Relaxed structures from a DFT study of the etch step COF2(g) → COF (on 1 Ge) + F (on 1 Ge) (COF2 breaking its C-F bond) on bare Ge(100), with buckled dimers (p(2×2))

They can include metastable forms, forms that only their symmetry keeps from distorting, and reference structures, such as a clean host or a free molecule. Many lattices were held, and may come from another functional. Learned potentials proposed many of the starting structures, and made any amorphous part.

A slab (1 C, 2 F, 56 Ge, 16 H and 1 O atoms), relaxed in r2SCAN+rVV10 with the first 32 atoms held:
76
Lattice="11.3135 0 0 0 11.3135 0 0 0 25" pbc="T T F"
H 3.683 0.842 6.007
H 9.322 0.855 6
H 4.815 1.974 6.007
H 10.459 1.992 6
H 0.855 3.665 6
H 6.498 3.683 6.007
H 1.992 4.802 6
H 7.63 4.815 6.007
H 3.665 6.511 6
H 9.34 6.498 6.007
H 4.802 7.649 6
H 10.472 7.63 6.007
H 0.842 9.34 6.007
H 6.511 9.322 6
H 1.974 10.472 6.007
H 7.649 10.459 6
Ge 2.828 0 6.938
Ge 8.485 0 6.938
Ge 0 2.828 6.938
Ge 5.657 2.828 6.938
Ge 2.828 5.657 6.938
Ge 8.485 5.657 6.938
Ge 0 8.485 6.938
Ge 5.657 8.485 6.938
Ge 1.414 1.414 8.352
Ge 7.071 1.414 8.352
Ge 4.243 4.243 8.352
Ge 9.899 4.243 8.352
Ge 1.414 7.071 8.352
Ge 7.071 7.071 8.352
Ge 4.243 9.899 8.352
Ge 9.899 9.899 8.352
Ge 8.53 2.776 9.757
Ge 2.819 2.868 9.766
Ge 0.016 5.647 9.762
Ge 5.603 5.678 9.752
Ge 2.862 8.443 9.775
Ge 8.442 8.551 9.754
Ge 0.007 11.287 9.777
Ge 5.674 11.311 9.774
Ge 7.056 4.229 11.027
Ge 4.255 1.446 11.132
Ge 9.914 7.15 11.058
Ge 1.433 4.263 11.246
Ge 1.434 9.843 11.155
Ge 9.916 1.358 11.25
Ge 4.229 7.047 11.295
Ge 7.047 9.927 11.28
Ge 8.418 5.735 12.301
Ge 2.833 0.018 12.506
Ge 5.751 2.833 12.542
Ge 0.05 2.783 12.635
Ge 0.041 8.406 12.588
Ge 5.638 8.494 12.721
Ge 2.785 5.66 12.795
Ge 8.529 11.267 12.76
Ge 9.811 4.339 13.664
Ge 7.228 7.119 14.006
Ge 1.526 1.413 14.097
Ge 4.173 4.045 14.088
Ge 9.84 9.664 14.13
Ge 4.07 9.843 14.092
Ge 7.131 1.469 14.167
Ge 1.345 7.098 14.264
Ge 6.253 5.054 14.819
Ge 4.922 0.666 14.924
Ge 0.66 10.562 14.874
Ge 8.161 3.501 15.217
Ge 10.489 6.112 15.188
Ge 3.227 2.371 15.722
Ge 2.368 8.911 15.732
Ge 8.823 8 15.757
O 10.312 4.892 16.68
C 9.186 4.254 16.93
F 8.246 5.096 17.525
F 9.408 3.257 17.827

A slab (1 C, 2 F, 56 Ge, 16 H and 1 O atoms), relaxed in r2SCAN+rVV10 with the first 32 atoms held:
76
Lattice="11.3135 0 0 0 11.3135 0 0 0 25" pbc="T T F"
H 3.683 0.842 6.007
H 9.322 0.855 6
H 4.815 1.974 6.007
H 10.459 1.992 6
H 0.855 3.665 6
H 6.498 3.683 6.007
H 1.992 4.802 6
H 7.63 4.815 6.007
H 3.665 6.511 6
H 9.34 6.498 6.007
H 4.802 7.649 6
H 10.472 7.63 6.007
H 0.842 9.34 6.007
H 6.511 9.322 6
H 1.974 10.472 6.007
H 7.649 10.459 6
Ge 2.828 0 6.938
Ge 8.485 0 6.938
Ge 0 2.828 6.938
Ge 5.657 2.828 6.938
Ge 2.828 5.657 6.938
Ge 8.485 5.657 6.938
Ge 0 8.485 6.938
Ge 5.657 8.485 6.938
Ge 1.414 1.414 8.352
Ge 7.071 1.414 8.352
Ge 4.243 4.243 8.352
Ge 9.899 4.243 8.352
Ge 1.414 7.071 8.352
Ge 7.071 7.071 8.352
Ge 4.243 9.899 8.352
Ge 9.899 9.899 8.352
Ge 11.308 0.006 9.775
Ge 8.52 2.794 9.764
Ge 2.79 2.867 9.76
Ge 0.014 5.646 9.76
Ge 5.637 5.676 9.764
Ge 2.87 8.443 9.771
Ge 8.447 8.523 9.76
Ge 5.667 11.3 9.76
Ge 4.223 1.427 11.083
Ge 7.078 4.231 11.087
Ge 9.883 7.087 11.085
Ge 1.439 9.874 11.113
Ge 9.912 1.403 11.265
Ge 1.405 4.265 11.259
Ge 4.258 7.056 11.287
Ge 7.048 9.909 11.26
Ge 2.829 0.014 12.498
Ge 5.615 2.854 12.459
Ge 8.456 5.695 12.457
Ge 11.299 8.481 12.497
Ge 0.019 2.821 12.714
Ge 2.821 5.647 12.745
Ge 5.666 8.492 12.745
Ge 8.493 11.295 12.713
Ge 7.001 1.477 14.001
Ge 9.837 4.314 13.998
Ge 1.563 1.455 14.099
Ge 4.209 4.074 14.067
Ge 7.237 7.101 14.065
Ge 1.452 7.226 14.095
Ge 9.858 9.749 14.096
Ge 4.086 9.861 14.093
Ge 4.875 0.703 14.918
Ge 10.609 6.437 14.921
Ge 0.691 10.621 14.87
Ge 6.119 5.191 15.146
Ge 7.907 3.413 15.199
Ge 3.227 2.445 15.739
Ge 8.865 8.088 15.729
Ge 2.386 8.927 15.711
F 5.765 5.55 16.837
C 8.487 2.934 17.052
F 7.592 2.082 17.648
O 9.456 3.286 17.63

A slab (1 C, 2 F, 56 Ge, 16 H and 1 O atoms), relaxed in r2SCAN+rVV10 with the first 32 atoms held:
76
Lattice="11.3135 0 0 0 11.3135 0 0 0 25" pbc="T T F"
H 3.683 0.842 6.007
H 9.322 0.855 6
H 4.815 1.974 6.007
H 10.459 1.992 6
H 0.855 3.665 6
H 6.498 3.683 6.007
H 1.992 4.802 6
H 7.63 4.815 6.007
H 3.665 6.511 6
H 9.34 6.498 6.007
H 4.802 7.649 6
H 10.472 7.63 6.007
H 0.842 9.34 6.007
H 6.511 9.322 6
H 1.974 10.472 6.007
H 7.649 10.459 6
Ge 2.828 0 6.938
Ge 8.485 0 6.938
Ge 0 2.828 6.938
Ge 5.657 2.828 6.938
Ge 2.828 5.657 6.938
Ge 8.485 5.657 6.938
Ge 0 8.485 6.938
Ge 5.657 8.485 6.938
Ge 1.414 1.414 8.352
Ge 7.071 1.414 8.352
Ge 4.243 4.243 8.352
Ge 9.899 4.243 8.352
Ge 1.414 7.071 8.352
Ge 7.071 7.071 8.352
Ge 4.243 9.899 8.352
Ge 9.899 9.899 8.352
Ge 11.303 0.012 9.764
Ge 8.529 2.783 9.766
Ge 2.783 2.874 9.764
Ge 0.008 5.648 9.765
Ge 5.647 5.665 9.765
Ge 2.874 8.439 9.765
Ge 8.44 8.529 9.764
Ge 5.668 11.302 9.765
Ge 4.219 1.433 11.086
Ge 7.089 4.219 11.09
Ge 9.872 7.089 11.088
Ge 1.431 9.875 11.084
Ge 9.919 1.391 11.277
Ge 1.392 4.264 11.274
Ge 4.267 7.048 11.277
Ge 7.05 9.919 11.275
Ge 5.655 2.82 12.48
Ge 8.487 5.642 12.48
Ge 0.001 8.481 12.471
Ge 2.83 11.305 12.473
Ge 11.312 2.829 12.736
Ge 2.829 5.655 12.736
Ge 5.667 8.477 12.741
Ge 8.487 11.306 12.741
Ge 1.566 1.439 14.067
Ge 7.108 1.567 14.082
Ge 4.215 4.088 14.076
Ge 9.742 4.214 14.068
Ge 7.24 7.098 14.084
Ge 1.44 7.234 14.052
Ge 9.863 9.73 14.079
Ge 4.092 9.863 14.073
Ge 0.691 10.612 14.849
Ge 4.967 0.688 14.861
Ge 6.36 4.957 14.858
Ge 10.649 6.325 14.926
Ge 3.27 2.374 15.679
Ge 8.049 3.271 15.697
Ge 8.927 8.041 15.721
Ge 2.38 8.926 15.68
F 2.3 5.57 16.938
O 0.095 5.413 17.14
C 1.195 5.202 17.528
F 1.487 4.572 18.63

A slab (1 C, 2 F, 56 Ge, 16 H and 1 O atoms), relaxed in r2SCAN+rVV10 with the first 32 atoms held:
76
Lattice="11.3135 0 0 0 11.3135 0 0 0 25" pbc="T T F"
H 3.683 0.842 6.007
H 9.322 0.855 6
H 4.815 1.974 6.007
H 10.459 1.992 6
H 0.855 3.665 6
H 6.498 3.683 6.007
H 1.992 4.802 6
H 7.63 4.815 6.007
H 3.665 6.511 6
H 9.34 6.498 6.007
H 4.802 7.649 6
H 10.472 7.63 6.007
H 0.842 9.34 6.007
H 6.511 9.322 6
H 1.974 10.472 6.007
H 7.649 10.459 6
Ge 2.828 0 6.938
Ge 8.485 0 6.938
Ge 0 2.828 6.938
Ge 5.657 2.828 6.938
Ge 2.828 5.657 6.938
Ge 8.485 5.657 6.938
Ge 0 8.485 6.938
Ge 5.657 8.485 6.938
Ge 1.414 1.414 8.352
Ge 7.071 1.414 8.352
Ge 4.243 4.243 8.352
Ge 9.899 4.243 8.352
Ge 1.414 7.071 8.352
Ge 7.071 7.071 8.352
Ge 4.243 9.899 8.352
Ge 9.899 9.899 8.352
Ge 11.303 0.011 9.764
Ge 8.53 2.787 9.764
Ge 2.786 2.871 9.767
Ge 0.012 5.639 9.762
Ge 5.647 5.667 9.767
Ge 2.875 8.442 9.763
Ge 8.44 8.53 9.764
Ge 5.665 11.304 9.766
Ge 4.218 1.43 11.095
Ge 7.089 4.218 11.091
Ge 9.877 7.082 11.079
Ge 1.439 9.88 11.083
Ge 9.922 1.399 11.272
Ge 1.396 4.262 11.278
Ge 4.265 7.053 11.276
Ge 7.05 9.923 11.274
Ge 2.816 0.008 12.488
Ge 5.656 2.825 12.485
Ge 8.481 5.659 12.481
Ge 0 8.476 12.453
Ge 8.486 0.007 12.728
Ge 0 2.831 12.743
Ge 2.827 5.663 12.738
Ge 5.65 8.498 12.738
Ge 9.894 9.743 14.022
Ge 1.57 1.452 14.085
Ge 7.11 1.57 14.086
Ge 4.218 4.1 14.076
Ge 9.745 4.217 14.082
Ge 7.221 7.117 14.078
Ge 1.448 7.239 14.072
Ge 4.081 9.876 14.083
Ge 4.962 0.703 14.858
Ge 6.359 4.971 14.866
Ge 10.621 6.362 14.85
Ge 0.681 10.637 14.921
Ge 3.278 2.395 15.697
Ge 8.047 3.277 15.7
Ge 8.943 8.068 15.652
Ge 2.397 8.918 15.719
O 10.814 11.191 17.106
C 10.472 10.441 17.958
F 11.105 9.358 18.323
F 9.415 10.594 18.709

A slab (1 C, 2 F, 56 Ge, 16 H and 1 O atoms), relaxed in r2SCAN+rVV10 with the first 32 atoms held:
76
Lattice="11.3135 0 0 0 11.3135 0 0 0 25" pbc="T T F"
H 3.683 0.842 6.007
H 9.322 0.855 6
H 4.815 1.974 6.007
H 10.459 1.992 6
H 0.855 3.665 6
H 6.498 3.683 6.007
H 1.992 4.802 6
H 7.63 4.815 6.007
H 3.665 6.511 6
H 9.34 6.498 6.007
H 4.802 7.649 6
H 10.472 7.63 6.007
H 0.842 9.34 6.007
H 6.511 9.322 6
H 1.974 10.472 6.007
H 7.649 10.459 6
Ge 2.828 0 6.938
Ge 8.485 0 6.938
Ge 0 2.828 6.938
Ge 5.657 2.828 6.938
Ge 2.828 5.657 6.938
Ge 8.485 5.657 6.938
Ge 0 8.485 6.938
Ge 5.657 8.485 6.938
Ge 1.414 1.414 8.352
Ge 7.071 1.414 8.352
Ge 4.243 4.243 8.352
Ge 9.899 4.243 8.352
Ge 1.414 7.071 8.352
Ge 7.071 7.071 8.352
Ge 4.243 9.899 8.352
Ge 9.899 9.899 8.352
Ge 11.301 0.013 9.765
Ge 8.529 2.785 9.765
Ge 2.783 2.874 9.766
Ge 0.011 5.647 9.765
Ge 5.647 5.666 9.765
Ge 2.873 8.44 9.764
Ge 8.441 8.53 9.767
Ge 5.666 11.303 9.764
Ge 4.225 1.438 11.087
Ge 7.096 4.225 11.088
Ge 9.88 7.091 11.089
Ge 1.436 9.881 11.085
Ge 9.919 1.396 11.277
Ge 1.389 4.263 11.278
Ge 4.262 7.05 11.274
Ge 7.051 9.925 11.277
Ge 2.825 0.008 12.475
Ge 5.653 2.835 12.474
Ge 8.48 5.67 12.479
Ge -0.001 8.492 12.478
Ge 8.48 0.01 12.743
Ge 11.302 2.837 12.745
Ge 2.823 5.658 12.736
Ge 5.655 8.488 12.734
Ge 1.563 1.449 14.078
Ge 7.103 1.588 14.082
Ge 4.212 4.081 14.054
Ge 9.727 4.218 14.085
Ge 7.225 7.102 14.065
Ge 1.439 7.225 14.076
Ge 9.86 9.746 14.08
Ge 4.089 9.874 14.069
Ge 4.964 0.7 14.848
Ge 6.312 4.997 14.928
Ge 10.607 6.359 14.859
Ge 0.686 10.624 14.87
Ge 3.277 2.385 15.682
Ge 8.034 3.28 15.725
Ge 8.916 8.044 15.693
Ge 2.386 8.933 15.682
F 3.302 5.71 16.979
O 5.502 5.967 17.146
C 4.401 6.103 17.564
F 4.101 6.662 18.703
